Relaxed structures from a DFT study of these cases:
- MoO2Cl2 adsorbed on a full inhibitor layer of N,N-dimethylaniline (bound by PhNMe2 → C8H10N* + ½ H2; 2.0 per nm²) on bare Mo(110)
- the reaction MoO2Cl2 → MoOCl2* + O* at a full inhibitor layer of N,N-dimethylaniline (bound by PhNMe2 → C8H10N* + ½ H2; 2.0 per nm²) on bare Mo(110)
- the reaction MoO2Cl2 → MoO2Cl* + Cl* at a full inhibitor layer of N,N-dimethylaniline (bound by PhNMe2 → C8H10N* + ½ H2; 2.0 per nm²) on bare Mo(110)
- MoO2Cl2 adsorbed on a full inhibitor layer of N,N-dimethylaniline (bound by PhNMe2 → C8H10N* + ½ H2; 2.0 per nm²), less one molecule per cell, on bare Mo(110)
- the reaction MoO2Cl2 → MoO2Cl* + Cl* at a full inhibitor layer of N,N-dimethylaniline (bound by PhNMe2 → C8H10N* + ½ H2; 2.0 per nm²), less one molecule per cell, on bare Mo(110)

They can include metastable forms and reference structures, such as a clean host or a free molecule. Learned potentials proposed many of the starting structures, and made any amorphous part.

A slab (C24Cl2H30Mo89N3O2), relaxed in r2SCAN+rVV10 with the first 44 atoms held:
150
Lattice="12.9631 0 0 -6.1003 11.8623 0 0 0 25" pbc="T T F"
Mo 6.482 0 6
Mo 9.15 0.539 6
Mo 11.819 1.078 6
Mo 1.525 1.618 6
Mo 4.194 2.157 6
Mo 6.863 2.696 6
Mo 9.532 3.235 6
Mo -0.762 3.774 6
Mo 1.906 4.314 6
Mo 4.575 4.853 6
Mo 7.244 5.392 6
Mo -3.05 5.931 6
Mo -0.381 6.47 6
Mo 2.288 7.01 6
Mo 4.957 7.549 6
Mo 7.625 8.088 6
Mo -2.669 8.627 6
Mo 0 9.166 6
Mo 2.669 9.706 6
Mo 5.338 10.245 6
Mo -4.957 10.784 6
Mo -2.288 11.323 6
Mo 0 0 8.223
Mo 2.669 0.539 8.223
Mo 5.338 1.078 8.223
Mo 8.007 1.618 8.223
Mo 10.676 2.157 8.223
Mo 0.381 2.696 8.223
Mo 3.05 3.235 8.223
Mo 5.719 3.774 8.223
Mo 8.388 4.314 8.223
Mo -1.906 4.853 8.223
Mo 0.763 5.392 8.223
Mo 3.431 5.931 8.223
Mo 6.1 6.47 8.223
Mo 8.769 7.01 8.223
Mo -1.525 7.549 8.223
Mo 1.144 8.088 8.223
Mo 3.813 8.627 8.223
Mo 6.482 9.166 8.223
Mo -3.813 9.706 8.223
Mo -1.144 10.245 8.223
Mo 1.525 10.784 8.223
Mo 4.194 11.323 8.223
Mo 11.821 1.105 10.447
Mo 1.542 1.605 10.449
Mo -0.762 3.781 10.449
Mo 1.88 4.286 10.438
Mo 4.583 4.854 10.405
Mo -0.38 6.463 10.44
Mo -2.679 8.623 10.448
Mo -0.006 9.18 10.424
Mo -4.95 10.784 10.424
Mo -2.29 11.345 10.447
Mo 6.48 0.001 10.486
Mo 9.16 0.558 10.472
Mo 4.222 2.18 10.471
Mo 6.874 2.678 10.486
Mo 9.526 3.258 10.454
Mo 7.228 5.375 10.498
Mo -3.033 5.942 10.471
Mo 2.285 7.019 10.46
Mo 4.969 7.56 10.451
Mo 7.632 8.087 10.45
Mo 2.664 9.727 10.471
Mo 5.357 10.256 10.462
Mo 3.375 5.889 12.517
Mo 0.081 0.019 12.638
Mo 2.731 0.553 12.57
Mo 8.067 1.597 12.613
Mo 3.111 3.22 12.604
Mo 8.438 4.314 12.615
Mo -1.926 4.887 12.599
Mo 1.128 8.066 12.574
Mo 6.506 9.23 12.592
Mo -3.787 9.689 12.634
Mo 4.264 11.377 12.636
Mo 5.343 1.01 12.661
Mo 10.725 2.151 12.689
Mo 0.441 2.736 12.712
Mo 0.751 5.407 12.725
Mo 6.054 6.518 12.682
Mo 8.695 6.989 12.672
Mo -1.502 7.586 12.653
Mo 3.943 8.741 12.74
Mo -1.15 10.247 12.692
Mo 1.608 10.755 12.666
Mo 5.709 3.812 12.831
O 4.338 7.087 13.915
O 2.261 9.077 13.998
C 9.538 5.404 14.474
Mo 2.318 6.991 14.508
C 5.065 9.628 14.528
C 7.249 0.893 14.597
C 0.93 1.086 14.648
C -3.056 7.854 14.626
C 11.6 0.207 14.723
H 3.531 2.454 14.727
C 5.648 2.733 14.742
C 4.276 3.268 14.722
H -2.348 5.301 14.737
H 6.159 9.514 14.725
C 11.051 1.556 14.849
C 6.67 3.721 14.836
C 6.137 5.085 14.796
H 6.896 5.866 14.803
C -0.794 8.769 14.838
C -3.637 9.184 14.81
C -2.734 10.296 14.801
N 4.583 10.985 14.846
C -6.056 11.826 14.832
H 1.968 0.924 14.948
N 5.875 1.333 14.942
C 0.454 2.439 14.865
C -0.973 2.647 14.855
N 9.034 6.743 14.877
C -1.653 7.641 14.857
C -1.304 10.102 14.869
H 1.211 11.698 14.91
H 7.683 3.458 15.113
H 9.041 4.681 15.12
H 7.988 1.413 15.237
H 0.223 8.627 15.186
H 4.604 8.939 15.24
H -3.1 11.237 15.194
H -1.313 3.581 15.282
Cl 0.663 5.491 15.291
H -1.304 6.748 15.348
H -0.693 10.86 15.315
H 7.281 10.935 15.315
H 10.139 1.696 15.413
H 1.084 3.133 15.403
H -4.569 9.275 15.353
C 4.023 4.392 15.645
C 4.99 5.317 15.689
H 2.956 10.224 15.92
C 3.714 10.993 16.037
H 9.346 0.101 16.16
C 8.41 6.817 16.22
H 7.584 7.529 16.223
C 5.48 1.021 16.341
H 3.149 4.403 16.286
H 4.949 6.189 16.328
H 4.395 0.993 16.44
H 8.021 5.844 16.503
H 5.899 0.069 16.656
Cl 2.739 7.674 16.836
H 9.166 7.127 16.947
H 4.317 10.762 16.921
H 5.875 1.802 17

A slab (C24Cl2H30Mo89N3O2), relaxed in r2SCAN+rVV10 with the first 44 atoms held:
150
Lattice="12.9631 0 0 -6.1003 11.8623 0 0 0 25" pbc="T T F"
Mo 6.482 0 6
Mo 9.15 0.539 6
Mo 11.819 1.078 6
Mo 1.525 1.618 6
Mo 4.194 2.157 6
Mo 6.863 2.696 6
Mo 9.532 3.235 6
Mo -0.762 3.774 6
Mo 1.906 4.314 6
Mo 4.575 4.853 6
Mo 7.244 5.392 6
Mo -3.05 5.931 6
Mo -0.381 6.47 6
Mo 2.288 7.01 6
Mo 4.957 7.549 6
Mo 7.625 8.088 6
Mo -2.669 8.627 6
Mo 0 9.166 6
Mo 2.669 9.706 6
Mo 5.338 10.245 6
Mo -4.957 10.784 6
Mo -2.288 11.323 6
Mo 0 0 8.223
Mo 2.669 0.539 8.223
Mo 5.338 1.078 8.223
Mo 8.007 1.618 8.223
Mo 10.676 2.157 8.223
Mo 0.381 2.696 8.223
Mo 3.05 3.235 8.223
Mo 5.719 3.774 8.223
Mo 8.388 4.314 8.223
Mo -1.906 4.853 8.223
Mo 0.763 5.392 8.223
Mo 3.431 5.931 8.223
Mo 6.1 6.47 8.223
Mo 8.769 7.01 8.223
Mo -1.525 7.549 8.223
Mo 1.144 8.088 8.223
Mo 3.813 8.627 8.223
Mo 6.482 9.166 8.223
Mo -3.813 9.706 8.223
Mo -1.144 10.245 8.223
Mo 1.525 10.784 8.223
Mo 4.194 11.323 8.223
Mo 6.471 0.001 10.433
Mo 9.14 0.538 10.44
Mo 6.869 2.686 10.441
Mo 9.526 3.261 10.438
Mo -0.756 3.772 10.433
Mo 1.895 4.289 10.42
Mo 4.544 4.855 10.448
Mo 7.235 5.403 10.449
Mo -0.39 6.464 10.449
Mo 2.291 7.044 10.444
Mo 4.944 7.559 10.445
Mo 7.624 8.088 10.448
Mo -2.677 8.618 10.429
Mo 11.812 1.087 10.458
Mo 1.541 1.601 10.508
Mo 4.214 2.167 10.47
Mo -3.049 5.955 10.466
Mo -0.001 9.163 10.466
Mo 2.663 9.721 10.489
Mo 5.339 10.246 10.49
Mo -4.961 10.772 10.459
Mo -2.29 11.332 10.463
Mo 8.014 1.588 12.548
Mo 2.68 0.57 12.589
Mo 10.696 2.07 12.602
Mo 5.894 3.751 12.608
Mo 8.521 4.28 12.63
Mo -1.919 4.838 12.601
Mo 0.815 5.446 12.554
Mo 3.486 5.837 12.633
Mo 6.075 6.422 12.615
Mo 1.155 7.983 12.645
Mo 6.42 9.124 12.592
Mo -1.146 10.228 12.61
Mo 1.529 10.805 12.612
Mo 5.309 1.038 12.684
Mo 3.07 3.238 12.715
Mo 8.729 7.016 12.664
Mo -1.49 7.537 12.729
Mo 3.889 8.635 12.674
Mo -3.81 9.734 12.67
Mo 4.219 11.398 12.743
Mo -6.058 11.8 12.664
Mo 0.319 2.705 12.883
O -0.347 4.523 13.878
C 7.024 0.96 14.526
Cl 2.037 9.276 14.469
C 5.297 2.744 14.648
C 9.64 4.888 14.559
C 5.956 5.131 14.635
C -3.229 7.363 14.647
C 5.086 9.194 14.571
C 10.822 1.044 14.704
C 3.553 4.536 14.693
C 4.577 5.588 14.678
C -1.297 8.951 14.661
C -2.241 10.046 14.671
C 5.415 11.631 14.694
C 11.671 2.232 14.759
C 3.88 3.124 14.782
C 6.311 3.747 14.813
C -4.137 8.502 14.752
H 6.165 9.084 14.812
C 0.759 0.865 14.863
N 5.637 1.352 14.882
H -2.277 4.83 14.913
H 6.734 5.844 14.916
C -1.791 7.569 14.886
C -3.625 9.819 14.894
C 6.824 11.55 14.884
H 7.765 1.634 14.999
C 0.147 2.156 14.989
N 9.06 6.154 15.017
N 4.582 10.51 14.983
H -1.883 11.022 14.971
H 1.081 11.834 14.967
H 9.148 4.074 15.111
Mo 0.206 6.237 15.069
H -0.344 9.152 15.128
H 1.804 0.77 15.164
H 11.2 3.092 15.209
H 7.271 3.498 15.24
H 2.648 4.803 15.215
H 7.847 8.296 15.162
H 4.614 8.436 15.199
H 9.892 1.105 15.258
H 4.357 6.442 15.313
H 7.195 10.634 15.303
H 3.251 2.551 15.46
H -4.151 10.558 15.47
H 0.621 2.936 15.577
H -1.467 7.155 15.88
O 0.983 5.043 15.989
C 5.238 0.875 16.216
H 4.159 0.944 16.35
H -0.553 11.7 16.342
C 8.684 6.109 16.442
C 4.051 10.543 16.363
H 3.414 11.413 16.509
H 8.007 5.274 16.621
H 3.462 9.65 16.554
H 8.191 7.032 16.745
Cl 0.765 7.816 16.859
H 5.731 1.487 16.981
H 9.582 5.971 17.06
H 4.887 10.587 17.072

A slab (C24Cl2H30Mo89N3O2), relaxed in r2SCAN+rVV10 with the first 44 atoms held:
150
Lattice="12.9631 0 0 -6.1003 11.8623 0 0 0 25" pbc="T T F"
Mo 6.482 0 6
Mo 9.15 0.539 6
Mo 11.819 1.078 6
Mo 1.525 1.618 6
Mo 4.194 2.157 6
Mo 6.863 2.696 6
Mo 9.532 3.235 6
Mo -0.762 3.774 6
Mo 1.906 4.314 6
Mo 4.575 4.853 6
Mo 7.244 5.392 6
Mo -3.05 5.931 6
Mo -0.381 6.47 6
Mo 2.288 7.01 6
Mo 4.957 7.549 6
Mo 7.625 8.088 6
Mo -2.669 8.627 6
Mo 0 9.166 6
Mo 2.669 9.706 6
Mo 5.338 10.245 6
Mo -4.957 10.784 6
Mo -2.288 11.323 6
Mo 0 0 8.223
Mo 2.669 0.539 8.223
Mo 5.338 1.078 8.223
Mo 8.007 1.618 8.223
Mo 10.676 2.157 8.223
Mo 0.381 2.696 8.223
Mo 3.05 3.235 8.223
Mo 5.719 3.774 8.223
Mo 8.388 4.314 8.223
Mo -1.906 4.853 8.223
Mo 0.763 5.392 8.223
Mo 3.431 5.931 8.223
Mo 6.1 6.47 8.223
Mo 8.769 7.01 8.223
Mo -1.525 7.549 8.223
Mo 1.144 8.088 8.223
Mo 3.813 8.627 8.223
Mo 6.482 9.166 8.223
Mo -3.813 9.706 8.223
Mo -1.144 10.245 8.223
Mo 1.525 10.784 8.223
Mo 4.194 11.323 8.223
Mo 9.14 0.543 10.439
Mo 6.86 2.677 10.446
Mo 9.536 3.264 10.444
Mo -0.757 3.774 10.428
Mo 4.556 4.847 10.419
Mo 7.242 5.408 10.441
Mo 2.293 7.036 10.439
Mo 7.636 8.111 10.43
Mo 0.003 9.159 10.449
Mo 0.374 11.86 10.437
Mo 11.808 1.091 10.463
Mo 1.532 1.602 10.503
Mo 4.218 2.155 10.46
Mo 1.9 4.291 10.453
Mo -3.057 5.961 10.477
Mo -0.401 6.443 10.461
Mo 4.939 7.54 10.458
Mo -2.661 8.611 10.463
Mo 2.668 9.724 10.473
Mo 5.331 10.245 10.487
Mo -4.96 10.769 10.455
Mo -2.289 11.343 10.463
Mo 6.13 6.459 12.529
Mo 2.649 0.57 12.58
Mo 7.939 1.64 12.599
Mo 10.675 2.078 12.602
Mo 5.754 3.819 12.626
Mo 8.454 4.264 12.554
Mo 0.859 5.441 12.557
Mo 1.107 8.009 12.577
Mo 6.425 9.13 12.591
Mo -1.135 10.221 12.633
Mo 1.551 10.783 12.56
Mo 5.349 1.052 12.737
Mo 3.065 3.185 12.688
Mo -1.943 4.908 12.733
Mo 3.456 5.875 12.706
Mo 8.756 7.032 12.726
Mo -1.49 7.55 12.718
Mo 3.891 8.612 12.676
Mo -3.802 9.736 12.665
Mo 4.188 11.404 12.742
Mo 6.883 11.782 12.651
Mo 0.277 2.683 12.843
O -0.273 4.462 13.915
H 8.622 4.196 14.542
C 9.542 4.875 14.522
Cl 1.985 9.254 14.457
C 6.796 1.263 14.615
C 5.277 5.326 14.567
C 5.056 9.147 14.574
C 10.808 1.008 14.692
C 11.675 2.189 14.736
C 4.896 2.88 14.678
C -3.218 7.393 14.654
C -1.257 8.971 14.653
C -2.202 10.075 14.694
C 5.39 11.585 14.694
C 0.746 0.789 14.837
C 5.811 3.983 14.797
H 5.981 6.134 14.832
C -4.128 8.545 14.757
H 6.13 9.03 14.826
N 5.382 1.532 14.941
C 0.152 2.092 14.946
C 3.458 3.112 14.864
C 3.005 4.474 14.917
C 3.873 5.603 14.867
C -3.587 9.849 14.909
C 6.798 11.491 14.885
H 7.476 2.053 14.982
N 9.023 6.185 14.952
N 4.55 10.468 14.98
H -1.844 11.05 14.999
H 7.056 0.324 15.104
H 1.792 0.682 15.13
Mo -0.437 5.987 15.143
C -1.817 7.636 15.138
H -0.304 9.178 15.125
H 11.234 3.054 15.208
H 4.579 8.385 15.196
H 7.851 8.37 15.168
H 9.886 1.089 15.257
H 6.746 3.855 15.321
H 10.104 4.409 15.334
H 2.013 4.639 15.319
H 7.172 10.561 15.272
H 2.87 2.389 15.414
H 3.568 6.495 15.404
H -4.128 10.605 15.447
H 0.62 2.842 15.577
H -1.816 7.677 16.247
C 4.996 1.028 16.272
H 7.646 5.357 16.315
C 8.436 6.107 16.299
H 5.433 0.043 16.425
H 3.915 0.951 16.367
O -1.124 5.026 16.38
C 4.024 10.505 16.359
Cl 1.105 7.118 16.528
H 3.431 9.615 16.549
H 3.393 11.38 16.506
H 8.017 7.062 16.61
H 5.374 1.71 17.041
H 9.216 5.812 17.011
H 4.859 10.542 17.069

A slab (C24Cl2H30Mo89N3O2), relaxed in r2SCAN+rVV10 with the first 44 atoms held:
150
Lattice="12.9631 0 0 -6.1003 11.8623 0 0 0 25" pbc="T T F"
Mo 6.482 0 6
Mo 9.15 0.539 6
Mo 11.819 1.078 6
Mo 1.525 1.618 6
Mo 4.194 2.157 6
Mo 6.863 2.696 6
Mo 9.532 3.235 6
Mo -0.762 3.774 6
Mo 1.906 4.314 6
Mo 4.575 4.853 6
Mo 7.244 5.392 6
Mo -3.05 5.931 6
Mo -0.381 6.47 6
Mo 2.288 7.01 6
Mo 4.957 7.549 6
Mo 7.625 8.088 6
Mo -2.669 8.627 6
Mo 0 9.166 6
Mo 2.669 9.706 6
Mo 5.338 10.245 6
Mo -4.957 10.784 6
Mo -2.288 11.323 6
Mo 0 0 8.223
Mo 2.669 0.539 8.223
Mo 5.338 1.078 8.223
Mo 8.007 1.618 8.223
Mo 10.676 2.157 8.223
Mo 0.381 2.696 8.223
Mo 3.05 3.235 8.223
Mo 5.719 3.774 8.223
Mo 8.388 4.314 8.223
Mo -1.906 4.853 8.223
Mo 0.763 5.392 8.223
Mo 3.431 5.931 8.223
Mo 6.1 6.47 8.223
Mo 8.769 7.01 8.223
Mo -1.525 7.549 8.223
Mo 1.144 8.088 8.223
Mo 3.813 8.627 8.223
Mo 6.482 9.166 8.223
Mo -3.813 9.706 8.223
Mo -1.144 10.245 8.223
Mo 1.525 10.784 8.223
Mo 4.194 11.323 8.223
Mo 6.452 0.016 10.431
Mo 1.541 1.602 10.444
Mo -0.765 3.775 10.445
Mo 1.886 4.283 10.429
Mo 4.593 4.853 10.393
Mo 7.636 8.085 10.445
Mo -0.015 9.173 10.419
Mo -4.965 10.776 10.431
Mo -2.299 11.339 10.44
Mo 9.159 0.558 10.478
Mo 11.809 1.101 10.47
Mo 4.22 2.188 10.467
Mo 6.876 2.692 10.475
Mo 9.534 3.257 10.451
Mo 7.231 5.378 10.497
Mo -3.026 5.941 10.474
Mo -0.365 6.473 10.455
Mo 2.284 7.023 10.458
Mo 4.968 7.565 10.466
Mo -2.678 8.629 10.451
Mo 2.654 9.715 10.465
Mo 5.344 10.251 10.506
Mo 3.42 5.844 12.48
Mo 0.093 0.01 12.625
Mo 2.733 0.561 12.56
Mo 5.334 1.024 12.639
Mo 8.054 1.641 12.598
Mo 3.114 3.211 12.6
Mo 8.463 4.297 12.613
Mo -1.924 4.867 12.602
Mo -1.481 7.574 12.645
Mo 6.498 9.225 12.63
Mo -3.796 9.664 12.635
Mo 1.453 10.81 12.581
Mo 10.745 2.098 12.718
Mo 0.442 2.747 12.684
Mo 0.737 5.377 12.716
Mo 6.098 6.495 12.689
Mo 8.706 6.982 12.671
Mo 1.19 8.035 12.656
Mo -1.125 10.248 12.686
Mo 4.222 11.344 12.699
Mo 5.705 3.807 12.834
Mo 3.943 8.642 12.843
O 2.897 10.141 13.71
O 4.374 7.01 13.915
C 9.58 5.368 14.477
Mo 2.394 6.751 14.479
C 7.27 0.911 14.587
C 1.091 1.083 14.55
C -3.011 7.821 14.625
C 4.297 3.271 14.74
H -2.308 5.261 14.745
C 5.317 9.579 14.661
C 11.813 0.163 14.834
H 2.151 0.943 14.805
C 0.598 2.429 14.822
H 3.552 2.462 14.757
C 5.665 2.732 14.751
C 6.691 3.712 14.833
C 6.17 5.078 14.806
H 6.936 5.852 14.81
C -1.61 7.611 14.839
C -0.744 8.738 14.777
C -3.596 9.148 14.814
C -2.693 10.256 14.831
N 5.893 1.332 14.936
C 11.218 1.496 14.871
C -0.831 2.609 14.854
N 9.078 6.709 14.877
H 6.385 9.414 14.907
C -1.266 10.07 14.86
H 1.245 11.712 14.875
C -5.86 11.822 14.85
N 4.851 10.929 14.983
H 7.708 3.442 15.089
H 9.079 4.649 15.125
H 0.283 8.589 15.109
H 8.01 1.422 15.236
H -5.438 10.913 15.245
H -3.06 11.191 15.234
H -1.18 3.537 15.285
Cl 0.596 5.437 15.284
H -1.256 6.727 15.342
H 4.77 8.877 15.293
H -0.646 10.828 15.295
H 10.308 1.633 15.444
H 1.227 3.121 15.364
H -4.519 9.228 15.372
C 4.06 4.392 15.674
C 5.036 5.308 15.718
H 9.459 0.048 16.113
H 3.24 10.148 16.066
C 3.927 10.985 16.125
C 8.471 6.779 16.228
C 5.507 1.007 16.334
H 3.197 4.397 16.33
H 7.662 7.509 16.252
H 4.422 0.998 16.443
H 5.01 6.177 16.364
H 8.063 5.81 16.503
H 5.911 0.043 16.632
Cl 2.699 7.766 16.672
H 5.922 1.771 17
H 9.242 7.062 16.95
H 4.498 10.918 17.058

A slab (C16Cl2H20Mo89N2O2), relaxed in r2SCAN+rVV10 with the first 44 atoms held:
131
Lattice="12.9631 0 0 -6.1003 11.8623 0 0 0 25" pbc="T T F"
Mo 6.482 0 6
Mo 9.15 0.539 6
Mo 11.819 1.078 6
Mo 1.525 1.618 6
Mo 4.194 2.157 6
Mo 6.863 2.696 6
Mo 9.532 3.235 6
Mo -0.762 3.774 6
Mo 1.906 4.314 6
Mo 4.575 4.853 6
Mo 7.244 5.392 6
Mo -3.05 5.931 6
Mo -0.381 6.47 6
Mo 2.288 7.01 6
Mo 4.957 7.549 6
Mo 7.625 8.088 6
Mo -2.669 8.627 6
Mo 0 9.166 6
Mo 2.669 9.706 6
Mo 5.338 10.245 6
Mo -4.957 10.784 6
Mo -2.288 11.323 6
Mo 0 0 8.223
Mo 2.669 0.539 8.223
Mo 5.338 1.078 8.223
Mo 8.007 1.618 8.223
Mo 10.676 2.157 8.223
Mo 0.381 2.696 8.223
Mo 3.05 3.235 8.223
Mo 5.719 3.774 8.223
Mo 8.388 4.314 8.223
Mo -1.906 4.853 8.223
Mo 0.763 5.392 8.223
Mo 3.431 5.931 8.223
Mo 6.1 6.47 8.223
Mo 8.769 7.01 8.223
Mo -1.525 7.549 8.223
Mo 1.144 8.088 8.223
Mo 3.813 8.627 8.223
Mo 6.482 9.166 8.223
Mo -3.813 9.706 8.223
Mo -1.144 10.245 8.223
Mo 1.525 10.784 8.223
Mo 4.194 11.323 8.223
Mo 4.198 2.162 10.446
Mo 6.876 2.686 10.444
Mo -0.772 3.773 10.439
Mo 2.264 7.039 10.427
Mo -4.954 10.787 10.445
Mo 9.159 0.559 10.451
Mo 11.817 1.091 10.462
Mo 1.544 1.615 10.477
Mo 9.533 3.256 10.466
Mo 1.894 4.313 10.481
Mo 4.591 4.859 10.458
Mo 7.253 5.391 10.471
Mo -3.022 5.942 10.464
Mo -0.37 6.473 10.454
Mo 4.939 7.559 10.455
Mo 7.632 8.087 10.458
Mo -2.672 8.635 10.457
Mo -0.004 9.166 10.45
Mo 2.67 9.723 10.454
Mo 5.369 10.251 10.461
Mo -2.306 11.331 10.462
Mo 0.366 11.852 10.465
Mo 2.726 0.578 12.591
Mo 5.381 1.105 12.572
Mo 8.021 1.605 12.57
Mo 5.727 3.723 12.615
Mo 8.426 4.279 12.583
Mo -1.895 4.885 12.612
Mo 0.684 5.358 12.605
Mo 3.359 6.03 12.604
Mo 1.207 8.147 12.6
Mo 3.881 8.652 12.608
Mo 6.48 9.15 12.618
Mo 1.546 10.79 12.574
Mo 0.057 0.02 12.653
Mo 10.709 2.122 12.685
Mo 0.392 2.743 12.745
Mo 3.125 3.258 12.685
Mo 6.124 6.43 12.683
Mo 8.768 7.025 12.654
Mo -1.484 7.605 12.658
Mo -3.799 9.693 12.663
Mo -1.145 10.297 12.745
Mo 4.18 11.293 12.659
O 6.295 4.983 14.213
C 9.47 5.417 14.417
C 4.957 9.658 14.445
Cl 1.699 6.348 14.648
C 11.477 0.244 14.731
C 0.804 1.164 14.73
C -3.048 7.845 14.691
H -2.473 5.24 14.808
Mo 4.536 5.64 14.789
N 8.986 6.757 14.807
C -0.76 8.747 14.787
H 5.99 9.47 14.814
N 4.47 11.005 14.81
C 12.894 0.018 14.85
C 10.92 1.583 14.878
C 0.299 2.511 14.911
C -1.131 2.686 14.889
H 8.819 4.681 14.913
C -1.636 7.609 14.864
C -3.601 9.191 14.853
C -1.259 10.097 14.922
C -2.684 10.292 14.875
H 1.84 1.021 15.038
H 4.35 8.923 14.993
H 0.266 8.584 15.104
Cl 3.622 3.407 15.24
H -1.497 3.62 15.294
H -1.268 6.708 15.336
H 7.166 10.994 15.345
H -3.05 11.239 15.257
H 9.967 1.718 15.371
H 0.918 3.248 15.407
H -4.539 9.308 15.377
H -0.639 10.849 15.394
H 2.752 10.192 15.647
H 8.969 0.079 15.814
H 7.451 5.901 15.934
O 4.543 6.936 15.907
H 7.408 7.652 15.899
C 3.437 11.016 15.854
C 8.07 6.792 15.963
H 3.892 10.886 16.841
H 8.65 6.827 16.89

A slab (C16Cl2H20Mo89N2O2), relaxed in r2SCAN+rVV10 with the first 44 atoms held:
131
Lattice="12.9631 0 0 -6.1003 11.8623 0 0 0 25" pbc="T T F"
Mo 6.482 0 6
Mo 9.15 0.539 6
Mo 11.819 1.078 6
Mo 1.525 1.618 6
Mo 4.194 2.157 6
Mo 6.863 2.696 6
Mo 9.532 3.235 6
Mo -0.762 3.774 6
Mo 1.906 4.314 6
Mo 4.575 4.853 6
Mo 7.244 5.392 6
Mo -3.05 5.931 6
Mo -0.381 6.47 6
Mo 2.288 7.01 6
Mo 4.957 7.549 6
Mo 7.625 8.088 6
Mo -2.669 8.627 6
Mo 0 9.166 6
Mo 2.669 9.706 6
Mo 5.338 10.245 6
Mo -4.957 10.784 6
Mo -2.288 11.323 6
Mo 0 0 8.223
Mo 2.669 0.539 8.223
Mo 5.338 1.078 8.223
Mo 8.007 1.618 8.223
Mo 10.676 2.157 8.223
Mo 0.381 2.696 8.223
Mo 3.05 3.235 8.223
Mo 5.719 3.774 8.223
Mo 8.388 4.314 8.223
Mo -1.906 4.853 8.223
Mo 0.763 5.392 8.223
Mo 3.431 5.931 8.223
Mo 6.1 6.47 8.223
Mo 8.769 7.01 8.223
Mo -1.525 7.549 8.223
Mo 1.144 8.088 8.223
Mo 3.813 8.627 8.223
Mo 6.482 9.166 8.223
Mo -3.813 9.706 8.223
Mo -1.144 10.245 8.223
Mo 1.525 10.784 8.223
Mo 4.194 11.323 8.223
Mo 4.212 2.151 10.448
Mo 6.884 2.681 10.441
Mo 4.586 4.812 10.449
Mo -0.385 6.469 10.439
Mo 2.245 7.024 10.441
Mo 4.958 7.56 10.447
Mo 7.633 8.096 10.45
Mo 2.68 9.715 10.446
Mo -4.958 10.789 10.444
Mo 9.16 0.555 10.451
Mo 11.81 1.094 10.452
Mo 1.561 1.621 10.478
Mo 9.53 3.259 10.455
Mo -0.758 3.794 10.454
Mo 1.905 4.31 10.488
Mo 7.237 5.396 10.474
Mo -3.032 5.944 10.466
Mo -2.686 8.64 10.464
Mo -0.005 9.16 10.455
Mo 5.362 10.251 10.46
Mo -2.306 11.327 10.461
Mo 0.376 11.848 10.46
Mo 3.401 6.002 12.546
Mo 0.048 0.002 12.636
Mo 2.725 0.574 12.589
Mo 5.359 1.127 12.575
Mo 8.013 1.615 12.572
Mo 5.719 3.771 12.629
Mo 8.412 4.272 12.584
Mo -1.912 4.873 12.605
Mo 6.116 6.467 12.64
Mo -1.489 7.577 12.635
Mo 1.169 8.188 12.572
Mo 3.833 8.636 12.611
Mo 6.464 9.146 12.617
Mo 1.532 10.826 12.576
Mo 10.691 2.116 12.674
Mo 0.373 2.71 12.696
Mo 0.695 5.421 12.747
Mo 8.717 6.982 12.678
Mo -3.781 9.68 12.673
Mo -1.133 10.299 12.738
Mo 4.171 11.297 12.657
Mo 3.079 3.233 12.826
C 9.469 5.404 14.415
C 4.937 9.646 14.436
C 11.474 0.227 14.729
C 0.807 1.13 14.691
C -2.977 7.816 14.69
C -0.665 8.655 14.692
O 3.056 3.582 14.773
Cl 5.651 5.14 14.769
H -2.477 5.19 14.797
Mo 2.726 5.392 14.81
O 0.893 5.521 14.755
N 9.032 6.753 14.832
C -1.574 7.544 14.834
H 5.962 9.444 14.821
N 4.459 10.996 14.809
C 6.791 11.853 14.834
C 10.925 1.571 14.866
C 0.308 2.479 14.869
C -1.116 2.667 14.869
H 8.799 4.678 14.905
C -3.503 9.171 14.85
C -1.132 10.019 14.899
C -2.554 10.249 14.881
H 1.847 0.989 14.995
H 0.371 8.451 14.986
H 4.299 8.918 14.96
H -1.461 3.607 15.28
H -1.198 6.631 15.273
H 7.164 10.964 15.321
H -2.889 11.2 15.279
H 9.975 1.715 15.363
H 0.93 3.211 15.362
H -4.428 9.306 15.396
H -0.49 10.739 15.392
H 2.751 10.181 15.668
H 8.956 0.074 15.806
C 3.429 11.014 15.857
H 7.478 7.63 15.971
C 8.204 6.824 16.051
H 7.653 5.896 16.155
Cl 3.255 7.049 16.396
H 3.888 10.901 16.845
H 8.849 6.98 16.92
